Relaxed structures from a DFT study of Sn in place of one Cu atom 3.5 Å below the Al-terminated θ-CuAl2(001) surface

They can include metastable forms, forms that only their symmetry keeps from distorting, and reference structures, such as a clean host or a free molecule. Many lattices were held, and may come from another functional. Learned potentials proposed many of the starting structures, and made any amorphous part.

A slab (48 Al, 19 Cu and 1 Sn atoms), relaxed in rev-vdW-DF2 with the first 24 atoms held:
68
Lattice="8.5418 0 0 0 8.5418 0 0 0 25.7" pbc="T T F"
Al 2.135 0.783 5.5
Al 5.054 2.135 5.5
Al 7.758 2.135 5.5
Al 2.135 3.488 5.5
Al 6.406 5.054 5.5
Al 0.783 6.406 5.5
Al 3.488 6.406 5.5
Al 6.406 7.758 5.5
Cu 0 0 6.717
Cu 4.271 0 6.717
Cu 0 4.271 6.717
Cu 4.271 4.271 6.717
Al 6.406 0.783 7.934
Al 0.783 2.135 7.934
Al 3.488 2.135 7.934
Al 6.406 3.488 7.934
Al 2.135 5.054 7.934
Al 5.054 6.406 7.934
Al 7.758 6.406 7.934
Al 2.135 7.758 7.934
Cu 0 0 9.15
Cu 4.271 0 9.15
Cu 0 4.271 9.15
Cu 4.271 4.271 9.15
Al 2.126 0.793 10.353
Al 5.062 2.145 10.354
Al 7.778 2.141 10.363
Al 2.13 3.508 10.363
Al 6.41 5.034 10.362
Al 0.763 6.402 10.363
Al 3.479 6.397 10.354
Al 6.415 7.751 10.355
Cu 4.27 0.001 11.52
Cu 8.541 0.001 11.554
Cu 4.27 4.272 11.554
Cu 8.541 4.272 11.601
Al 6.421 0.82 12.725
Al 3.452 2.153 12.726
Al 5.087 6.391 12.727
Al 2.117 7.725 12.726
Al 0.735 2.143 12.795
Al 6.41 3.536 12.795
Al 2.128 5.009 12.794
Al 7.804 6.402 12.794
Cu 4.268 0.001 13.86
Cu 8.539 0.002 13.991
Cu 4.269 4.273 13.991
Cu 8.539 4.273 14.099
Al 2.134 0.793 15.084
Al 5.056 2.134 15.084
Al 3.474 6.411 15.083
Al 6.4 7.753 15.083
Al 7.8 2.157 15.245
Al 2.113 3.535 15.244
Al 6.424 5.007 15.249
Al 0.731 6.389 15.247
Cu 4.265 0 16.261
Cu 8.537 0.005 16.495
Cu 4.266 4.272 16.495
Al 6.324 0.589 17.506
Al 1.004 2.074 17.516
Al 3.674 2.061 17.505
Al 6.333 3.259 17.515
Al 2.197 5.278 17.518
Al 4.861 6.481 17.501
Al 7.532 6.479 17.518
Al 2.203 7.947 17.502
Sn 8.532 4.273 18.951

A slab (48 Al, 19 Cu and 1 Sn atoms), relaxed in rev-vdW-DF2 with the first 24 atoms held:
68
Lattice="8.5418 0 0 0 8.5418 0 0 0 25.7" pbc="T T F"
Al 2.135 0.783 5.5
Al 5.054 2.135 5.5
Al 7.758 2.135 5.5
Al 2.135 3.488 5.5
Al 6.406 5.054 5.5
Al 0.783 6.406 5.5
Al 3.488 6.406 5.5
Al 6.406 7.758 5.5
Cu 0 0 6.717
Cu 4.271 0 6.717
Cu 0 4.271 6.717
Cu 4.271 4.271 6.717
Al 6.406 0.783 7.934
Al 0.783 2.135 7.934
Al 3.488 2.135 7.934
Al 6.406 3.488 7.934
Al 2.135 5.054 7.934
Al 5.054 6.406 7.934
Al 7.758 6.406 7.934
Al 2.135 7.758 7.934
Cu 0 0 9.15
Cu 4.271 0 9.15
Cu 0 4.271 9.15
Cu 4.271 4.271 9.15
Al 2.128 0.789 10.356
Al 5.061 2.142 10.356
Al 7.778 2.141 10.366
Al 2.129 3.506 10.364
Al 6.413 5.035 10.366
Al 0.764 6.4 10.365
Al 3.48 6.399 10.354
Al 6.413 7.75 10.355
Cu 4.271 8.54 11.524
Cu 0 4.269 11.597
Cu 4.271 4.269 11.557
Cu 8.541 8.54 11.557
Al 6.419 0.811 12.735
Al 3.457 2.148 12.735
Al 5.083 6.391 12.736
Al 2.121 7.729 12.736
Al 0.739 2.141 12.794
Al 6.414 3.53 12.793
Al 2.128 5.008 12.793
Al 7.802 6.397 12.794
Cu 4.269 8.539 13.872
Cu 4.271 4.268 13.991
Cu 8.54 8.538 13.992
Cu 8.541 4.268 14.1
Al 2.135 0.783 15.096
Al 5.054 2.13 15.096
Al 3.485 6.404 15.096
Al 6.402 7.753 15.097
Al 7.796 2.147 15.227
Al 2.119 3.523 15.226
Al 6.422 5.011 15.231
Al 0.741 6.385 15.232
Cu 4.267 8.537 16.282
Cu 4.272 4.264 16.494
Cu 8.538 8.538 16.495
Al 6.335 0.602 17.51
Al 0.974 2.089 17.512
Al 3.653 2.064 17.504
Al 6.359 3.282 17.511
Al 2.18 5.232 17.514
Al 7.553 6.447 17.514
Al 4.873 6.466 17.512
Al 2.195 7.912 17.499
Sn 8.534 4.269 19.014

A slab (48 Al, 19 Cu and 1 Sn atoms), relaxed in rev-vdW-DF2 with the first 24 atoms held:
68
Lattice="8.5418 0 0 0 8.5418 0 0 0 25.7" pbc="T T F"
Al 2.135 0.783 5.5
Al 5.054 2.135 5.5
Al 7.758 2.135 5.5
Al 2.135 3.488 5.5
Al 6.406 5.054 5.5
Al 0.783 6.406 5.5
Al 3.488 6.406 5.5
Al 6.406 7.758 5.5
Cu 0 0 6.717
Cu 4.271 0 6.717
Cu 0 4.271 6.717
Cu 4.271 4.271 6.717
Al 6.406 0.783 7.934
Al 0.783 2.135 7.934
Al 3.488 2.135 7.934
Al 6.406 3.488 7.934
Al 2.135 5.054 7.934
Al 5.054 6.406 7.934
Al 7.758 6.406 7.934
Al 2.135 7.758 7.934
Cu 0 0 9.15
Cu 4.271 0 9.15
Cu 0 4.271 9.15
Cu 4.271 4.271 9.15
Al 3.498 6.403 10.348
Al 2.122 0.789 10.37
Al 5.035 2.14 10.352
Al 7.752 2.121 10.368
Al 2.137 3.503 10.35
Al 6.4 5.038 10.352
Al 0.783 6.419 10.373
Al 6.418 7.756 10.372
Cu 4.268 -0.001 11.56
Cu 8.539 0.001 11.636
Cu 4.268 4.275 11.577
Cu 8.536 4.266 11.561
Al 6.295 0.848 12.692
Al 0.848 2.242 12.688
Al 7.689 6.296 12.688
Al 2.24 7.687 12.684
Al 3.49 2.125 12.785
Al 6.415 3.489 12.79
Al 2.113 5.044 12.786
Al 5.047 6.426 12.789
Cu 4.261 0.011 14.049
Cu 4.269 4.277 13.979
Cu 8.532 4.258 14.05
Sn 0 0.002 14.286
Al 5.058 2.136 15.202
Al 2.124 3.5 15.207
Al 6.418 5.067 15.205
Al 3.486 6.429 15.208
Al 0.851 6.191 15.423
Al 6.188 7.711 15.445
Al 2.337 0.869 15.458
Al 7.698 2.338 15.488
Cu 4.269 4.29 16.414
Cu 4.256 0.009 16.72
Cu 8.533 4.293 16.724
Cu 8.534 0.058 17.035
Al 6.343 1.01 17.619
Al 1.025 2.213 17.624
Al 7.552 6.407 17.596
Al 2.15 7.552 17.6
Al 3.705 2.243 17.672
Al 6.31 3.709 17.67
Al 2.219 4.876 17.666
Al 4.863 6.336 17.666

A slab (48 Al, 19 Cu and 1 Sn atoms), relaxed in rev-vdW-DF2 with the first 24 atoms held:
68
Lattice="8.5418 0 0 0 8.5418 0 0 0 25.7" pbc="T T F"
Al 2.135 0.783 5.5
Al 5.054 2.135 5.5
Al 7.758 2.135 5.5
Al 2.135 3.488 5.5
Al 6.406 5.054 5.5
Al 0.783 6.406 5.5
Al 3.488 6.406 5.5
Al 6.406 7.758 5.5
Cu 0 0 6.717
Cu 4.271 0 6.717
Cu 0 4.271 6.717
Cu 4.271 4.271 6.717
Al 6.406 0.783 7.934
Al 0.783 2.135 7.934
Al 3.488 2.135 7.934
Al 6.406 3.488 7.934
Al 2.135 5.054 7.934
Al 5.054 6.406 7.934
Al 7.758 6.406 7.934
Al 2.135 7.758 7.934
Cu 0 0 9.15
Cu 4.271 0 9.15
Cu 0 4.271 9.15
Cu 4.271 4.271 9.15
Al 2.124 0.788 10.369
Al 5.037 2.14 10.353
Al 7.753 2.123 10.369
Al 2.141 3.504 10.352
Al 6.4 5.037 10.353
Al 0.789 6.418 10.369
Al 3.505 6.401 10.353
Al 6.418 7.753 10.369
Cu 4.271 0 11.561
Cu 0 4.27 11.559
Cu 4.271 4.27 11.579
Cu 0 8.541 11.63
Al 6.295 0.849 12.687
Al 0.852 2.245 12.685
Al 7.689 6.295 12.685
Al 2.246 7.691 12.688
Al 3.493 2.118 12.79
Al 6.422 3.491 12.788
Al 2.121 5.049 12.788
Al 5.048 6.421 12.79
Cu 0.002 4.272 14.046
Cu 4.271 4.269 13.983
Cu 4.271 8.54 14.053
Sn 0 0 14.271
Al 5.054 2.122 15.208
Al 2.126 3.48 15.203
Al 6.418 5.056 15.205
Al 3.488 6.414 15.208
Al 7.692 2.343 15.439
Al 0.851 6.199 15.447
Al 2.341 0.84 15.458
Al 6.202 7.695 15.455
Cu 4.273 4.267 16.419
Cu 0.002 4.268 16.707
Cu 4.274 8.54 16.727
Cu 0.006 8.534 17.013
Al 6.376 1.004 17.605
Al 0.989 2.171 17.603
Al 7.551 6.363 17.606
Al 2.176 7.528 17.608
Al 3.675 2.221 17.659
Al 6.324 3.684 17.662
Al 2.223 4.845 17.666
Al 4.868 6.314 17.66
